Relaxed surfaces of Sm2ZrS5 (Pnma)

Miller indices refer to the conventional cell with roughly a = 11.5 Å, b = 7.9 Å, c = 7.3 Å. A slab's termination, or an adsorbate's site, needn't be the most stable one. Unless it was free, the lattice is the bulk crystal's, which may come from another functional.

A (001) slab (20 S, 8 Sm and 4 Zr atoms), relaxed in r2SCAN with the first 16 atoms held:
32
Lattice="7.8927 0 0 0 11.6485 0 0 0 21.8477" pbc="T T F"
Sm 0.013 3.757 9.292
Sm 3.933 3.757 9.292
S 1.973 5.868 9.483
Zr 1.973 0.082 9.647
S 4.23 1.049 10.279
S 7.609 1.049 10.279
S 5.92 9.518 10.287
S 1.973 9.238 10.447
S 1.973 3.413 11.401
S 5.92 3.694 11.561
S 4.23 6.873 11.568
S 7.609 6.873 11.568
Zr 1.973 5.906 12.201
S 1.973 0.044 12.364
Sm 0.013 9.581 12.555
Sm 3.933 9.581 12.555
S 5.92 2.457 7.739
S 0.131 10.52 7.817
S 3.815 10.52 7.817
S 1.973 2.29 8.093
S 5.92 6.054 8.377
Zr 5.92 0.071 8.557
Sm 4.025 7.963 9.032
Sm 7.814 7.963 9.032
Sm 4.025 2.138 12.816
Sm 7.814 2.138 12.816
Zr 5.92 5.895 13.291
S 5.92 0.229 13.47
S 1.973 8.114 13.754
S 0.131 4.696 14.03
S 3.815 4.696 14.03
S 5.92 8.282 14.109

A (001) slab (20 S, 8 Sm and 4 Zr atoms), relaxed in r2SCAN with the first 16 atoms held:
32
Lattice="7.8927 0 0 0 11.6485 0 0 0 21.8477" pbc="T T F"
S 5.92 2.457 6.489
S 0.131 10.52 6.567
S 3.815 10.52 6.567
S 1.973 2.29 6.843
S 5.92 6.054 7.127
Zr 5.92 0.071 7.307
Sm 4.025 7.963 7.782
Sm 7.814 7.963 7.782
Sm 0.013 3.757 8.042
Sm 3.933 3.757 8.042
S 1.973 5.868 8.233
Zr 1.973 0.082 8.397
S 4.23 1.049 9.029
S 7.609 1.049 9.029
S 5.92 9.518 9.037
S 1.973 9.238 9.197
S 5.92 3.71 10.246
S 1.973 3.461 10.252
S 4.187 6.797 10.34
S 7.652 6.797 10.34
Zr 1.973 5.913 11.28
Sm 3.987 9.433 11.437
Sm 7.852 9.433 11.437
S 1.973 0.047 11.568
Sm 4.007 2.073 11.579
Sm 7.832 2.073 11.579
Zr 5.92 5.797 12.027
S 5.92 0.123 12.186
S 1.973 8.05 12.687
S 0.093 4.628 12.886
S 3.853 4.628 12.886
S 5.92 8.159 12.961

A (001) slab with CO added as an adsorbate (1 C, 1 O, 20 S, 8 Sm and 4 Zr atoms), relaxed in r2SCAN with the first 16 atoms held:
34
Lattice="7.8927 0 0 0 11.6485 0 0 0 21.8477" pbc="T T F"
S 5.92 2.457 6.489
S 0.131 10.52 6.567
S 3.815 10.52 6.567
S 1.973 2.29 6.843
S 5.92 6.054 7.127
Zr 5.92 0.071 7.307
Sm 4.025 7.963 7.782
Sm 7.814 7.963 7.782
Sm 0.013 3.757 8.042
Sm 3.933 3.757 8.042
S 1.973 5.868 8.233
Zr 1.973 0.082 8.397
S 4.23 1.049 9.029
S 7.609 1.049 9.029
S 5.92 9.518 9.037
S 1.973 9.238 9.197
S 1.973 3.458 10.229
S 5.92 3.724 10.272
S 4.201 6.803 10.361
S 7.638 6.803 10.361
Zr 1.973 5.923 11.241
Sm 3.976 9.462 11.416
Sm 7.864 9.462 11.416
S 1.973 0.05 11.558
Sm 4.007 2.077 11.571
Sm 7.832 2.077 11.571
Zr 5.919 5.813 12.111
S 5.919 0.144 12.186
S 1.973 8.064 12.673
S 0.164 4.602 12.864
S 3.782 4.602 12.865
S 5.919 8.256 12.945
C 5.919 5.783 14.469
O 5.919 5.772 15.598

A (001) slab with CO added as an adsorbate (1 C, 1 O, 20 S, 8 Sm and 4 Zr atoms), relaxed in r2SCAN with the first 16 atoms held:
34
Lattice="7.8927 0 0 0 11.6485 0 0 0 21.8477" pbc="T T F"
S 5.92 2.457 6.489
S 0.131 10.52 6.567
S 3.815 10.52 6.567
S 1.973 2.29 6.843
S 5.92 6.054 7.127
Zr 5.92 0.071 7.307
Sm 4.025 7.963 7.782
Sm 7.814 7.963 7.782
Sm 0.013 3.757 8.042
Sm 3.933 3.757 8.042
S 1.973 5.868 8.233
Zr 1.973 0.082 8.397
S 4.23 1.049 9.029
S 7.609 1.049 9.029
S 5.92 9.518 9.037
S 1.973 9.238 9.197
S 1.974 3.47 10.261
S 5.919 3.719 10.253
S 4.193 6.803 10.337
S 7.656 6.802 10.342
Zr 1.985 5.926 11.276
Sm 3.99 9.443 11.422
Sm 7.856 9.441 11.429
S 1.963 0.04 11.542
Sm 3.995 2.095 11.614
Sm 7.825 2.08 11.57
Zr 5.932 5.811 12.029
S 5.932 0.12 12.19
S 1.979 8.062 12.685
S 0.089 4.628 12.898
S 3.85 4.677 12.9
S 5.921 8.172 12.959
C 3.636 1.571 14.253
O 3.54 1.341 15.349
